Relaxed structures: F-43m ZnTe(110) on Pm-3m BaZrO3(110)

1 cell of ZnTe(110) on 1 of BaZrO3(110), with [1-10] along [001]; the film is strained by −2.5% and −2.5% in the plane and +2.0% along its normal. The learned potential PET-MAD placed the film on the substrate, for up to three pairs of terminations. DFT then relaxed up to 6 Å on each side of the interface, with the rest of the substrate held and the rest of the film rigid, and the same atoms of each slab alone.

The interface (7 Ba, 21 O, 9 Te, 9 Zn and 7 Zr atoms), relaxed in r2SCAN+rVV10:
53
Lattice="4.1947 0 0 0 5.9322 0 0 0 53.76" pbc="T T F"
O 2.1 4.788 7.14
Ba 0.002 0.053 8.134
O 0.003 2.798 8.082
Zr 2.099 3.191 8.206
O 2.098 1.334 9.528
O 2.096 4.259 9.854
Zr 2.097 0.036 11.138
O 0.001 5.914 11.136
Ba 0.001 2.973 11.184
O 2.097 1.483 12.636
O 2.097 4.449 12.636
Ba 0 0 14.119
O 0 2.966 14.119
Zr 2.097 2.966 14.119
O 2.097 1.483 15.602
O 2.097 4.449 15.602
O 0 0 17.085
Zr 2.097 0 17.085
Ba 0 2.966 17.085
O 2.097 1.483 18.568
O 2.097 4.449 18.568
Ba 0 0 20.051
O 0 2.966 20.051
Zr 2.097 2.966 20.051
O 2.097 1.483 21.534
O 2.097 4.449 21.534
Ba 4.194 2.986 22.949
O 0 0.01 22.994
Zr 2.097 0.014 23.027
O 2.097 4.256 24.305
O 2.098 1.207 24.735
O 0 2.942 25.671
Zr 2.096 3.034 25.848
Ba 0 5.836 26.081
O 2.099 4.548 27.17
Te 0.007 2.071 28.843
Zn 2.104 3.71 28.94
Zn 0.008 0.752 31.082
Te 2.105 5.137 31.098
Te 0.008 2.16 33.287
Zn 2.105 3.689 33.28
Zn 0.008 0.724 35.475
Te 2.105 5.127 35.475
Te 0.008 2.16 37.669
Zn 2.106 3.691 37.669
Zn 0.008 0.724 39.862
Te 2.105 5.127 39.863
Zn 2.104 3.678 42.019
Te 0.006 2.139 42.076
Te 2.1 5.137 44.196
Zn 0.004 0.756 44.344
Zn 2.092 3.218 45.897
Te 4.191 1.982 46.66

The strained slab of F-43m ZnTe(110) alone (9 Te and 9 Zn atoms), relaxed in r2SCAN+rVV10:
18
Lattice="4.1947 0 0 0 5.9322 0 0 0 32" pbc="T T F"
Te 0.001 1.988 7.007
Zn 2.097 3.225 7.773
Zn 0.004 0.764 9.327
Te 2.102 5.144 9.474
Te 0.008 2.15 11.594
Zn 2.106 3.687 11.654
Zn 0.008 0.739 13.807
Te 2.104 5.141 13.807
Te 0.007 2.175 16.001
Zn 2.105 3.705 16.001
Zn 0.008 0.739 18.195
Te 2.104 5.141 18.195
Te 0.006 2.155 20.409
Zn 2.104 3.693 20.351
Te 2.099 5.152 22.529
Zn 0.003 0.771 22.676
Zn 2.092 3.233 24.23
Te 4.191 1.997 24.993
